Relaxed structures from a DFT study of Ruddlesden-Popper Sr3Ti2O7; (001) film at 0% biaxial strain

They can include metastable forms, forms that only their symmetry keeps from distorting, and reference structures, such as a clean host or a free molecule. Many lattices were held, and may come from another functional. Learned potentials proposed many of the starting structures, and made any amorphous part.

A crystal, started in the Ruddlesden–Popper n = 2 structure (Sr3Ti2O7), relaxed in PBEsol while clamped as a (001) film:
{"group": "I4/mmm", "cell": {"a": 3.886, "c": 20.222}, "sites": [["O", "2a", 0, 0, 0], ["O", "4e", 0, 0, 0.1941], ["O", "8g", 0, 0.5, 0.0962], ["Sr", "2b", 0, 0, 0.5], ["Sr", "4e", 0, 0, 0.3158], ["Ti", "4e", 0, 0, 0.0978]]}

A crystal, started in the Ruddlesden–Popper n = 2 structure (Sr3Ti2O7), relaxed in r2SCAN+rVV10 while clamped as a (001) film:
{"group": "I4/mmm", "cell": {"a": 3.891, "c": 20.293}, "sites": [["O", "2a", 0, 0, 0], ["O", "4e", 0, 0, 0.1937], ["O", "8g", 0, 0.5, 0.0961], ["Sr", "2b", 0, 0, 0.5], ["Sr", "4e", 0, 0, 0.3156], ["Ti", "4e", 0, 0, 0.0975]]}

A crystal, started in the Ruddlesden–Popper n = 2 structure (Sr3Ti2O7), relaxed in LDA while clamped as a (001) film:
{"group": "I4/mmm", "cell": {"a": 3.85, "c": 20.031}, "sites": [["O", "2a", 0, 0, 0], ["O", "4e", 0, 0, 0.1943], ["O", "8g", 0, 0.5, 0.0962], ["Sr", "2b", 0, 0, 0.5], ["Sr", "4e", 0, 0, 0.3157], ["Ti", "4e", 0, 0, 0.0978]]}
